Relaxed crystal structures

Ti5Te4 (I4/m), relaxed in r2SCAN:
{"group": "I4/m", "cell": {"a": 10.259, "c": 3.826}, "sites": [["Ti", "2a", 0, 0, 0], ["Ti", "8h", 0.3167, 0.3866, 0], ["Te", "8h", 0.0649, 0.2764, 0]]}

Sb5Te4 (C2/m), no spin, relaxed in r2SCAN:
{"group": "C2/m", "cell": {"a": 27.972, "b": 4.287, "c": 10.698, "beta": 107.78}, "sites": [["Te", "4i", 0.0752, 0, 1.0168], ["Sb", "4i", 0.1748, 0, 0.9238], ["Te", "4i", 0.2711, 0, 0.8493], ["Sb", "4i", 0.3915, 0, 0.791], ["Sb", "4i", 0.4856, 0, 0.7252], ["Te", "4i", 0.6289, 0, 0.7336], ["Sb", "4i", 0.7233, 0, 0.639], ["Te", "4i", 0.8218, 0, 0.5617], ["Sb", "4i", 0.9535, 0, 0.5342]]}

Sb5Te4 (C2/m), relaxed in r2SCAN:
{"group": "C2/m", "cell": {"a": 27.971, "b": 4.287, "c": 10.699, "beta": 107.78}, "sites": [["Te", "4i", 0.0752, 0, 0.0168], ["Sb", "4i", 0.1748, 0, 0.9237], ["Te", "4i", 0.2711, 0, 0.8493], ["Sb", "4i", 0.3915, 0, 0.791], ["Sb", "4i", 0.4856, 0, 0.7252], ["Te", "4i", 0.6289, 0, 0.7336], ["Sb", "4i", 0.7233, 0, 0.639], ["Te", "4i", 0.8218, 0, 0.5617], ["Sb", "4i", 0.9535, 0, 0.5342]]}

Sb5Te4 (P-3m1), relaxed in r2SCAN:
{"group": "P-3m1", "cell": {"a": 4.28, "c": 55.781}, "sites": [["Sb", "1a", 0, 0, 0], ["Sb", "2d", "1/3", "2/3", 0.0321], ["Te", "2d", "2/3", "1/3", 0.073], ["Sb", "2c", 0, 0, 0.1051], ["Te", "2d", "1/3", "2/3", 0.1417], ["Sb", "2d", "2/3", "1/3", 0.1772], ["Te", "2c", 0, 0, 0.2084], ["Sb", "2d", "1/3", "2/3", 0.2584], ["Sb", "2d", "2/3", "1/3", 0.286], ["Te", "2c", 0, 0, 0.3378], ["Sb", "2d", "1/3", "2/3", 0.3685], ["Te", "2d", "2/3", "1/3", 0.4042], ["Sb", "2c", 0, 0, 0.4401], ["Te", "2d", "1/3", "2/3", 0.4706]]}

Sb5Te4 (C2/m), no spin, relaxed in r2SCAN:
{"group": "C2/m", "cell": {"a": 14.563, "b": 4.261, "c": 9.931, "beta": 104.95}, "sites": [["Sb", "2a", 0, 0, 0], ["Te", "4i", 0.9673, 0, 0.2951], ["Sb", "4i", 0.3256, 0, 0.2213], ["Sb", "4i", 0.3183, 0, 0.5223], ["Te", "4i", 0.3475, 0, 0.8984]]}

Sb5Te4 (C2/m), relaxed in r2SCAN:
{"group": "C2/m", "cell": {"a": 14.551, "b": 4.263, "c": 9.932, "beta": 104.97}, "sites": [["Sb", "2a", 0, 0, 0], ["Te", "4i", 0.9674, 0, 0.2951], ["Sb", "4i", 0.3256, 0, 0.2214], ["Sb", "4i", 0.3183, 0, 0.5223], ["Te", "4i", 0.3473, 0, 0.8986]]}

Sn5Te4 (P-3m1), relaxed in r2SCAN:
{"group": "P-3m1", "cell": {"a": 4.484, "c": 16.289}, "sites": [["Sn", "1a", 0, 0, 0], ["Te", "2d", "1/3", "2/3", 0.1117], ["Sn", "2d", "2/3", "1/3", 0.2267], ["Te", "2c", 0, 0, 0.3338], ["Sn", "2d", "1/3", "2/3", 0.4602]]}

Sb5Te4 (C2/m), relaxed in PBEsol:
{"group": "C2/m", "cell": {"a": 14.104, "b": 4.279, "c": 9.646, "beta": 107.73}, "sites": [["Sb", "2a", 0, 0, 0], ["Te", "4i", 0.9824, 0, 0.3093], ["Sb", "4i", 0.3329, 0, 0.2276], ["Sb", "4i", 0.3225, 0, 0.5357], ["Te", "4i", 0.3406, 0, 0.8946]]}
